Relaxed crystal structures

Y6In2O (Fm-3m), relaxed in r2SCAN:
{"group": "Fm-3m", "cell": {"a": 9.701}, "sites": [["Y", "24e", 0.2492, 0, 0], ["In", "8c", 0.25, 0.25, 0.25], ["O", "4a", 0, 0, 0]]}

Y3InAs4 (Pm-3m), relaxed in r2SCAN:
{"group": "Pm-3m", "cell": {"a": 5.818}, "sites": [["In", "1a", 0, 0, 0], ["Y", "3c", 0, 0.5, 0.5], ["As", "3d", 0.5, 0, 0], ["As", "1b", 0.5, 0.5, 0.5]]}

Y4InTe3 (Pm-3m), relaxed in r2SCAN:
{"group": "Pm-3m", "cell": {"a": 6.184}, "sites": [["In", "1a", 0, 0, 0], ["Te", "3c", 0, 0.5, 0.5], ["Y", "3d", 0.5, 0, 0], ["Y", "1b", 0.5, 0.5, 0.5]]}

Y3InAs2Te2 (R-3m), relaxed in r2SCAN:
{"group": "R-3m", "cell": {"a": 4.22, "c": 44.378}, "sites": [["In", "3a", 0, 0, 0], ["Y", "3b", 0, 0, 0.5], ["Y", "6c", 0, 0, 0.2405], ["As", "6c", 0, 0, 0.1294], ["Te", "6c", 0, 0, 0.3839]]}

Y3InAs2Te2 (P63/mmc), relaxed in r2SCAN:
{"group": "P6_3/mmc", "cell": {"a": 4.21, "c": 29.877}, "sites": [["Y", "2a", 0, 0, 0], ["As", "4f", "1/3", "2/3", 0.0555], ["Y", "4f", "2/3", "1/3", 0.1103], ["Te", "4e", 0, 0, 0.1729], ["In", "2c", "1/3", "2/3", 0.25]]}

Y3InSbAsTe2 (R3m), relaxed in r2SCAN:
{"group": "R3m", "cell": {"a": 4.305, "c": 45.145}, "sites": [["In", "3a", 0, 0, 0], ["As", "3a", 0, 0, 0.1261], ["Y", "3a", 0, 0, 0.2431], ["Te", "3a", 0, 0, 0.3832], ["Y", "3a", 0, 0, 0.4953], ["Te", "3a", 0, 0, 0.6166], ["Y", "3a", 0, 0, 0.757], ["Sb", "3a", 0, 0, 0.8693]]}

Y3InAs2Te2 (P3m1), relaxed in r2SCAN:
{"group": "P3m1", "cell": {"a": 4.21, "c": 15.042}, "sites": [["Y", "1a", 0, 0, 0], ["As", "1b", "1/3", "2/3", 0.1099], ["Y", "1c", "2/3", "1/3", 0.2191], ["Te", "1a", 0, 0, 0.3431], ["In", "1b", "1/3", "2/3", 0.4978], ["Te", "1a", 0, 0, 0.6559], ["Y", "1b", "1/3", "2/3", 0.7807], ["As", "1c", "2/3", "1/3", 0.8893]]}

Y3InAs2Te2 (R3m), relaxed in r2SCAN:
{"group": "R3m", "cell": {"a": 4.231, "c": 45.349}, "sites": [["In", "3a", 0, 0, 0], ["As", "3a", 0, 0, 0.1091], ["Y", "3a", 0, 0, 0.2305], ["As", "3a", 0, 0, 0.37], ["Y", "3a", 0, 0, 0.4743], ["Te", "3a", 0, 0, 0.6012], ["Y", "3a", 0, 0, 0.7365], ["Te", "3a", 0, 0, 0.8526]]}

Y3InAs2Te2 (R-3m), relaxed in r2SCAN:
{"group": "R-3m", "cell": {"a": 4.216, "c": 45.343}, "sites": [["In", "3a", 0, 0, 0], ["Y", "3b", 0, 0, 0.5], ["Y", "6c", 0, 0, 0.094], ["As", "6c", 0, 0, 0.2032], ["Te", "6c", 0, 0, 0.3861]]}
